Relaxed structures: Tl(0001) on AlF3(11−20) (rhombohedral trifluoride structure)

The metal film is strained to fit the substrate, and the learned potential PET-MAD placed it. DFT then relaxed the substrate's upper half and the film's two nearest planes, with the rest of the film rigid.

The strained film alone (40 Tl atoms), relaxed in r2SCAN+rVV10:
40
Lattice="-6.9337 0 0 -0.8512 -14.9825 0 0 0 32.0166" pbc="T T F"
Tl -6.825 -5.671 18.041
Tl -4.593 -14.655 18.068
Tl -1.118 -14.669 18.074
Tl -6.478 -11.671 18.096
Tl -3.01 -11.666 18.097
Tl -4.948 -8.669 18.078
Tl -1.476 -8.663 18.101
Tl -3.37 -5.669 18.114
Tl -5.276 -2.675 18.137
Tl -1.817 -2.685 18.128
Tl -4.858 -12.706 20.832
Tl -1.396 -12.709 20.823
Tl -6.78 -9.711 20.833
Tl -3.313 -9.696 20.831
Tl -5.225 -6.713 20.821
Tl -1.735 -6.703 20.823
Tl -7.123 -3.727 20.83
Tl -5.579 -0.699 20.842
Tl -2.117 -0.711 20.825
Tl -3.653 -3.726 20.86
Tl -4.642 -14.65 23.469
Tl -1.175 -14.65 23.469
Tl -6.552 -11.653 23.469
Tl -3.085 -11.653 23.469
Tl -4.995 -8.657 23.469
Tl -1.528 -8.657 23.469
Tl -6.905 -5.66 23.469
Tl -3.438 -5.66 23.469
Tl -5.348 -2.664 23.469
Tl -1.881 -2.664 23.469
Tl -4.759 -12.652 26.227
Tl -1.293 -12.652 26.227
Tl -6.669 -9.656 26.227
Tl -3.202 -9.656 26.227
Tl -5.112 -6.659 26.227
Tl -1.645 -6.659 26.227
Tl -7.022 -3.663 26.227
Tl -3.555 -3.663 26.227
Tl -5.465 -0.666 26.227
Tl -1.998 -0.666 26.227

The substrate's slab alone (24 Al and 72 F atoms), relaxed in r2SCAN+rVV10:
96
Lattice="-6.9337 0 0 -0.8512 -14.9825 0 0 0 32.0166" pbc="T T F"
F -4.787 -14.11 5.5
F -7.034 -10.861 5.5
F -4.504 -9.116 5.5
F -6.75 -5.866 5.5
F -4.22 -4.122 5.5
F -6.466 -0.872 5.5
F -2.301 -9.988 6.392
F -2.018 -4.994 6.392
F -1.734 0 6.392
Al -4.332 -14.925 6.85
Al -7.489 -10.045 6.851
Al -4.049 -9.931 6.85
Al -7.205 -5.051 6.851
Al -3.765 -4.937 6.85
Al -6.921 -0.057 6.851
F -5.768 -9.989 7.476
F -5.485 -4.995 7.476
F -5.201 0 7.476
F -1.06 -13.452 7.646
F -3.827 -11.519 7.646
F -0.776 -8.458 7.646
F -3.543 -6.525 7.646
F -0.492 -3.464 7.646
F -3.259 -1.53 7.646
F -3.886 -13.951 8.248
F -1.001 -11.019 8.249
F -3.602 -8.957 8.248
F -0.717 -6.025 8.249
F -3.318 -3.963 8.248
F -0.434 -1.031 8.249
F -5.91 -12.485 8.707
F -5.626 -7.491 8.707
F -5.343 -2.497 8.707
Al -7.637 -12.513 9.167
Al -4.183 -12.458 9.167
Al -7.353 -7.519 9.167
Al -3.899 -7.463 9.167
Al -7.069 -2.525 9.167
Al -3.616 -2.469 9.167
F -2.443 -12.486 9.636
F -2.159 -7.491 9.636
F -1.876 -2.497 9.636
F -7.378 -13.987 10.129
F -4.442 -10.984 10.129
F -7.094 -8.992 10.129
F -4.158 -5.99 10.129
F -6.81 -3.998 10.129
F -3.874 -0.996 10.129
F -4.56 -13.454 10.637
F -7.26 -11.516 10.637
F -4.276 -8.46 10.637
F -6.977 -6.522 10.637
F -3.992 -3.466 10.637
F -6.693 -1.528 10.637
F -2.301 -9.989 11.107
F -2.018 -4.995 11.107
F -1.734 0 11.107
Al -4.323 -14.951 11.578
Al -7.497 -10.02 11.578
Al -4.039 -9.957 11.578
Al -7.213 -5.026 11.578
Al -3.755 -4.962 11.578
Al -6.93 -0.032 11.578
F -5.768 -9.988 12.027
F -5.485 -4.994 12.027
F -5.201 0 12.027
F -1.144 -13.52 12.497
F -3.743 -11.451 12.498
F -0.86 -8.526 12.497
F -3.459 -6.456 12.498
F -0.577 -3.532 12.497
F -3.175 -1.462 12.498
F -3.97 -14.018 13.104
F -0.916 -10.954 13.104
F -3.686 -9.024 13.104
F -0.632 -5.959 13.104
F -3.402 -4.029 13.104
F -0.349 -0.965 13.104
F -5.91 -12.485 13.265
F -5.626 -7.491 13.265
F -5.342 -2.497 13.265
Al -7.63 -12.545 13.893
Al -4.19 -12.427 13.894
Al -7.346 -7.551 13.893
Al -3.906 -7.433 13.894
Al -7.062 -2.556 13.893
Al -3.622 -2.439 13.894
F -2.443 -12.485 14.355
F -2.159 -7.491 14.355
F -1.875 -2.497 14.355
F -7.173 -13.371 15.238
F -4.648 -11.606 15.241
F -6.889 -8.376 15.238
F -4.364 -6.611 15.241
F -6.605 -3.382 15.238
F -4.08 -1.617 15.241

The strained film alone (40 Tl atoms), relaxed in r2SCAN+rVV10:
40
Lattice="-6.9337 0 0 -0.8512 -14.9825 0 0 0 32.0166" pbc="T T F"
Tl -4.612 -14.678 17.3
Tl -1.145 -14.678 17.3
Tl -6.522 -11.681 17.3
Tl -3.055 -11.681 17.3
Tl -4.965 -8.685 17.3
Tl -1.498 -8.685 17.3
Tl -6.875 -5.688 17.3
Tl -3.408 -5.688 17.3
Tl -5.318 -2.692 17.3
Tl -1.851 -2.692 17.3
Tl -4.845 -12.711 20.02
Tl -1.378 -12.711 20.02
Tl -6.754 -9.714 20.02
Tl -3.288 -9.714 20.02
Tl -5.197 -6.718 20.02
Tl -1.731 -6.718 20.02
Tl -7.107 -3.721 20.02
Tl -3.64 -3.721 20.02
Tl -5.55 -0.725 20.02
Tl -2.083 -0.725 20.02
Tl -4.624 -14.674 22.638
Tl -1.157 -14.674 22.638
Tl -6.534 -11.678 22.638
Tl -3.067 -11.678 22.638
Tl -4.977 -8.681 22.638
Tl -1.51 -8.681 22.638
Tl -6.886 -5.685 22.638
Tl -3.42 -5.685 22.638
Tl -5.33 -2.688 22.638
Tl -1.863 -2.688 22.638
Tl -4.741 -12.676 25.396
Tl -1.275 -12.676 25.396
Tl -6.651 -9.68 25.396
Tl -3.184 -9.68 25.396
Tl -5.094 -6.684 25.396
Tl -1.627 -6.684 25.396
Tl -7.004 -3.687 25.396
Tl -3.537 -3.687 25.396
Tl -5.447 -0.691 25.396
Tl -1.98 -0.691 25.396
